Relaxed structures from a DFT study of N on O's site next to Si on Al's site in Al2O3 (R-3c)

They can include metastable forms, forms that only their symmetry keeps from distorting, and reference structures, such as a clean host or a free molecule. Many lattices were held, and may come from another functional. Learned potentials proposed many of the starting structures, and made any amorphous part.

A supercell with the defect (31 Al, 1 N, 47 O and 1 Si atoms), relaxed in r2SCAN:
80
Lattice="4.7596 8.2438 0 9.5191 0 0 4.7596 -2.7479 -8.6642" pbc="T T T"
Al 9.509 -0.004 -8.424
Al 14.281 0.002 -8.424
Al 11.903 4.118 -8.421
Al 16.661 4.119 -8.412
O 5.669 -1.393 -7.607
O 10.444 -1.372 -7.584
O 7.87 -0.118 -7.593
O 12.628 -0.107 -7.576
O 10.243 1.483 -7.59
O 14.995 1.508 -7.607
O 8.054 2.739 -7.576
O 12.821 2.74 -7.564
O 10.249 3.999 -7.585
O 15.002 4.022 -7.589
O 12.621 5.603 -7.577
O 17.394 5.619 -7.561
Al 11.88 1.369 -6.751
Al 9.541 5.487 -6.755
Al 7.107 1.34 -6.71
Al 14.271 5.503 -6.738
Al 11.896 -1.364 -6.255
Al 9.509 2.747 -6.261
Al 14.298 2.75 -6.262
Al 7.12 -1.348 -6.22
O 8.804 -1.493 -5.414
O 4.044 -1.406 -5.365
N 6.348 0.12 -5.383
O 11.173 0.119 -5.417
O 13.4 1.324 -5.366
O 8.62 1.385 -5.409
O 11.189 2.624 -5.423
O 6.412 2.683 -5.422
O 13.554 4.227 -5.414
O 8.791 4.262 -5.421
O 10.964 5.476 -5.419
O 15.745 5.508 -5.411
Si 4.821 0.011 -4.595
Al 9.515 0.002 -4.57
Al 7.138 4.126 -4.573
Al 11.902 4.12 -4.577
Al 7.131 1.349 -4.119
Al 11.896 1.373 -4.091
Al 9.523 5.488 -4.093
Al 14.281 5.5 -4.094
O 3.343 -0.008 -3.291
O 5.449 1.248 -3.252
O 7.859 2.853 -3.255
O 12.622 2.861 -3.253
O 10.438 4.12 -3.251
O 7.873 5.383 -3.252
O 12.622 5.389 -3.254
O 10.223 7.009 -3.262
O 8.084 0.004 -3.224
O 10.26 1.262 -3.244
O 5.677 4.126 -3.244
O 15.018 6.983 -3.249
Al 9.511 2.743 -2.407
Al 4.746 2.756 -2.404
Al 7.144 6.861 -2.408
Al 11.909 6.881 -2.407
Al 4.757 0.004 -1.907
Al 9.525 0 -1.922
Al 7.135 4.114 -1.93
Al 11.891 4.124 -1.926
O 1.667 -0.116 -1.097
O 6.414 -0.11 -1.083
O 4.022 1.483 -1.085
O 8.789 1.488 -1.081
O 6.21 2.74 -1.091
O 10.974 2.75 -1.084
O 4.026 4.009 -1.09
O 8.784 4.009 -1.089
O 6.414 5.603 -1.081
O 11.165 5.62 -1.101
O 8.598 6.866 -1.085
O 13.359 6.871 -1.072
Al 2.376 1.374 -0.223
Al 7.14 1.377 -0.24
Al 4.756 5.49 -0.24
Al 9.522 5.492 -0.243

A supercell with the defect (31 Al, 1 N, 47 O and 1 Si atoms), relaxed in HSE06:
80
Lattice="4.7596 8.2438 0 9.5191 0 0 4.7596 -2.7479 -8.6642" pbc="T T T"
Al 9.508 -0.004 -8.423
Al 14.281 0.002 -8.423
Al 11.903 4.118 -8.42
Al 16.661 4.119 -8.41
O 5.669 -1.392 -7.607
O 10.444 -1.372 -7.584
O 7.87 -0.118 -7.592
O 12.627 -0.106 -7.576
O 10.242 1.483 -7.591
O 14.994 1.508 -7.607
O 8.054 2.739 -7.576
O 12.821 2.739 -7.563
O 10.249 3.998 -7.585
O 15.002 4.022 -7.589
O 12.62 5.603 -7.577
O 17.394 5.62 -7.561
Al 11.879 1.369 -6.753
Al 9.542 5.487 -6.757
Al 7.105 1.339 -6.71
Al 14.27 5.503 -6.739
Al 11.897 -1.364 -6.254
Al 9.508 2.746 -6.26
Al 14.298 2.748 -6.26
Al 7.119 -1.347 -6.215
O 8.804 -1.494 -5.413
O 4.046 -1.402 -5.363
N 6.346 0.121 -5.381
O 11.173 0.119 -5.417
O 13.402 1.321 -5.364
O 8.62 1.384 -5.41
O 11.19 2.624 -5.424
O 6.412 2.683 -5.422
O 13.554 4.227 -5.413
O 8.792 4.263 -5.422
O 10.963 5.476 -5.419
O 15.746 5.509 -5.411
Si 4.819 0.012 -4.587
Al 9.515 0.002 -4.571
Al 7.138 4.126 -4.574
Al 11.902 4.12 -4.578
Al 7.13 1.348 -4.119
Al 11.897 1.372 -4.092
Al 9.523 5.489 -4.093
Al 14.281 5.5 -4.093
O 3.347 -0.009 -3.295
O 5.446 1.245 -3.255
O 7.858 2.853 -3.255
O 12.622 2.861 -3.254
O 10.438 4.12 -3.252
O 7.873 5.383 -3.252
O 12.622 5.389 -3.255
O 10.223 7.013 -3.266
O 8.085 0.003 -3.224
O 10.261 1.262 -3.244
O 5.677 4.126 -3.244
O 15.019 6.983 -3.249
Al 9.511 2.743 -2.408
Al 4.745 2.756 -2.406
Al 7.145 6.86 -2.409
Al 11.909 6.881 -2.409
Al 4.758 0.005 -1.904
Al 9.526 0 -1.921
Al 7.135 4.114 -1.93
Al 11.89 4.124 -1.925
O 1.668 -0.116 -1.098
O 6.415 -0.11 -1.083
O 4.022 1.483 -1.085
O 8.789 1.488 -1.081
O 6.209 2.739 -1.092
O 10.973 2.75 -1.083
O 4.026 4.008 -1.091
O 8.784 4.008 -1.089
O 6.415 5.603 -1.081
O 11.165 5.621 -1.102
O 8.598 6.866 -1.086
O 13.359 6.871 -1.072
Al 2.375 1.374 -0.223
Al 7.14 1.377 -0.241
Al 4.756 5.489 -0.242
Al 9.522 5.492 -0.244

A supercell with the defect (31 Al, 1 N, 47 O and 1 Si atoms), relaxed in PBEsol:
80
Lattice="4.7596 8.2438 0 9.5191 0 0 4.7596 -2.7479 -8.6642" pbc="T T T"
Al 9.51 -0.004 -8.422
Al 14.282 0.002 -8.421
Al 11.902 4.118 -8.418
Al 16.661 4.118 -8.41
O 5.671 -1.392 -7.608
O 10.445 -1.372 -7.584
O 7.87 -0.119 -7.592
O 12.628 -0.108 -7.576
O 10.243 1.485 -7.591
O 14.995 1.51 -7.607
O 8.055 2.738 -7.576
O 12.822 2.74 -7.564
O 10.248 3.999 -7.585
O 15.001 4.021 -7.59
O 12.619 5.605 -7.576
O 17.393 5.62 -7.562
Al 11.881 1.369 -6.752
Al 9.54 5.489 -6.755
Al 7.108 1.34 -6.712
Al 14.271 5.502 -6.74
Al 11.896 -1.365 -6.253
Al 9.51 2.748 -6.259
Al 14.297 2.748 -6.259
Al 7.12 -1.348 -6.218
O 8.804 -1.495 -5.413
O 4.045 -1.411 -5.367
N 6.348 0.121 -5.384
O 11.173 0.12 -5.417
O 13.396 1.325 -5.368
O 8.619 1.385 -5.41
O 11.189 2.624 -5.423
O 6.414 2.681 -5.422
O 13.555 4.227 -5.413
O 8.792 4.262 -5.421
O 10.963 5.476 -5.419
O 15.744 5.508 -5.411
Si 4.819 0.011 -4.589
Al 9.514 0.002 -4.572
Al 7.138 4.126 -4.574
Al 11.902 4.12 -4.579
Al 7.13 1.35 -4.118
Al 11.895 1.373 -4.09
Al 9.523 5.487 -4.092
Al 14.281 5.5 -4.092
O 3.346 -0.01 -3.295
O 5.447 1.246 -3.253
O 7.857 2.854 -3.255
O 12.621 2.862 -3.254
O 10.439 4.119 -3.251
O 7.872 5.381 -3.252
O 12.621 5.388 -3.254
O 10.222 7.01 -3.262
O 8.085 0.005 -3.224
O 10.259 1.26 -3.243
O 5.678 4.126 -3.244
O 15.017 6.984 -3.249
Al 9.511 2.743 -2.409
Al 4.745 2.756 -2.406
Al 7.145 6.861 -2.411
Al 11.909 6.881 -2.41
Al 4.758 0.005 -1.902
Al 9.526 0 -1.919
Al 7.135 4.114 -1.928
Al 11.89 4.124 -1.924
O 1.67 -0.116 -1.098
O 6.416 -0.111 -1.083
O 4.022 1.484 -1.085
O 8.79 1.489 -1.081
O 6.209 2.739 -1.091
O 10.973 2.75 -1.083
O 4.027 4.008 -1.09
O 8.785 4.007 -1.088
O 6.415 5.604 -1.081
O 11.165 5.622 -1.102
O 8.596 6.867 -1.086
O 13.358 6.871 -1.072
Al 2.376 1.374 -0.225
Al 7.141 1.377 -0.241
Al 4.756 5.49 -0.242
Al 9.521 5.493 -0.245

A supercell with the defect (31 Al, 1 N, 47 O and 1 Si atoms), relaxed in RPBE:
80
Lattice="4.7596 8.2438 0 9.5191 0 0 4.7596 -2.7479 -8.6642" pbc="T T T"
Al 9.509 -0.004 -8.422
Al 14.282 0.003 -8.422
Al 11.903 4.118 -8.419
Al 16.661 4.118 -8.41
O 5.667 -1.392 -7.606
O 10.441 -1.372 -7.584
O 7.872 -0.115 -7.592
O 12.63 -0.104 -7.576
O 10.245 1.481 -7.591
O 14.997 1.506 -7.607
O 8.05 2.737 -7.576
O 12.818 2.74 -7.564
O 10.25 4.002 -7.585
O 15.003 4.025 -7.59
O 12.621 5.602 -7.575
O 17.395 5.616 -7.562
Al 11.88 1.369 -6.752
Al 9.54 5.489 -6.755
Al 7.107 1.34 -6.711
Al 14.27 5.502 -6.739
Al 11.896 -1.365 -6.253
Al 9.509 2.747 -6.259
Al 14.297 2.748 -6.26
Al 7.12 -1.347 -6.217
O 8.802 -1.491 -5.413
O 4.043 -1.407 -5.368
N 6.349 0.12 -5.384
O 11.171 0.116 -5.417
O 13.401 1.326 -5.369
O 8.623 1.384 -5.41
O 11.187 2.627 -5.423
O 6.411 2.684 -5.422
O 13.553 4.223 -5.413
O 8.79 4.259 -5.421
O 10.967 5.476 -5.419
O 15.748 5.508 -5.411
Si 4.821 0.011 -4.592
Al 9.514 0.002 -4.572
Al 7.139 4.126 -4.574
Al 11.903 4.12 -4.579
Al 7.13 1.348 -4.119
Al 11.895 1.373 -4.09
Al 9.523 5.487 -4.092
Al 14.281 5.5 -4.092
O 3.342 -0.009 -3.293
O 5.451 1.25 -3.253
O 7.859 2.849 -3.255
O 12.623 2.858 -3.254
O 10.435 4.119 -3.251
O 7.875 5.385 -3.252
O 12.623 5.392 -3.255
O 10.225 7.006 -3.262
O 8.081 0.005 -3.225
O 10.261 1.264 -3.243
O 5.674 4.126 -3.244
O 15.019 6.981 -3.248
Al 9.51 2.743 -2.409
Al 4.746 2.757 -2.406
Al 7.145 6.861 -2.41
Al 11.909 6.881 -2.41
Al 4.758 0.005 -1.903
Al 9.526 0 -1.919
Al 7.135 4.114 -1.928
Al 11.89 4.124 -1.924
O 1.668 -0.113 -1.098
O 6.413 -0.107 -1.084
O 4.02 1.481 -1.085
O 8.788 1.485 -1.081
O 6.213 2.739 -1.091
O 10.977 2.75 -1.083
O 4.025 4.011 -1.09
O 8.783 4.011 -1.089
O 6.413 5.601 -1.081
O 11.164 5.619 -1.102
O 8.601 6.867 -1.086
O 13.363 6.871 -1.072
Al 2.376 1.374 -0.224
Al 7.141 1.377 -0.241
Al 4.756 5.49 -0.242
Al 9.522 5.493 -0.245
